Relaxed crystal structures

La2IrCu3 (R-3m), relaxed in r2SCAN:
{"group": "R-3m", "cell": {"a": 5.299, "c": 13.481}, "sites": [["La", "6c", 0, 0, 0.3709], ["Ir", "3a", 0, 0, 0], ["Cu", "9d", 0.5, 0, 0.5]]}

Nb4NiBi2 (I4/mcm), relaxed in r2SCAN:
{"group": "I4/mcm", "cell": {"a": 10.749, "c": 4.817}, "sites": [["Nb", "16k", 0.0828, 0.1987, 0], ["Ni", "4a", 0, 0, 0.25], ["Bi", "8h", 0.1403, 0.6403, 0]]}

Li5MgIn2 (I4/mmm), relaxed in r2SCAN:
{"group": "I4/mmm", "cell": {"a": 6.58, "c": 6.97}, "sites": [["Li", "2a", 0, 0, 0], ["Li", "8f", 0.25, 0.25, 0.25], ["Mg", "2b", 0, 0, 0.5], ["In", "4c", 0, 0.5, 0]]}

Li5MgIn2 (R-3m), relaxed in r2SCAN:
{"group": "R-3m", "cell": {"a": 4.708, "c": 23.081}, "sites": [["Mg", "3a", 0, 0, 0], ["Li", "3b", 0, 0, 0.5], ["Li", "6c", 0, 0, 0.1266], ["Li", "6c", 0, 0, 0.3768], ["In", "6c", 0, 0, 0.2517]]}

Li5MgIn2 (P42/mcm), relaxed in r2SCAN:
{"group": "P4_2/mcm", "cell": {"a": 6.736, "c": 6.659}, "sites": [["Li", "2b", 0, 0, 0.25], ["Li", "4e", 0, 0.5, 0.25], ["Li", "4i", 0.2384, 0.2384, 0], ["Mg", "2d", 0.5, 0.5, 0.25], ["In", "4j", 0.2412, 0.2412, 0.5]]}
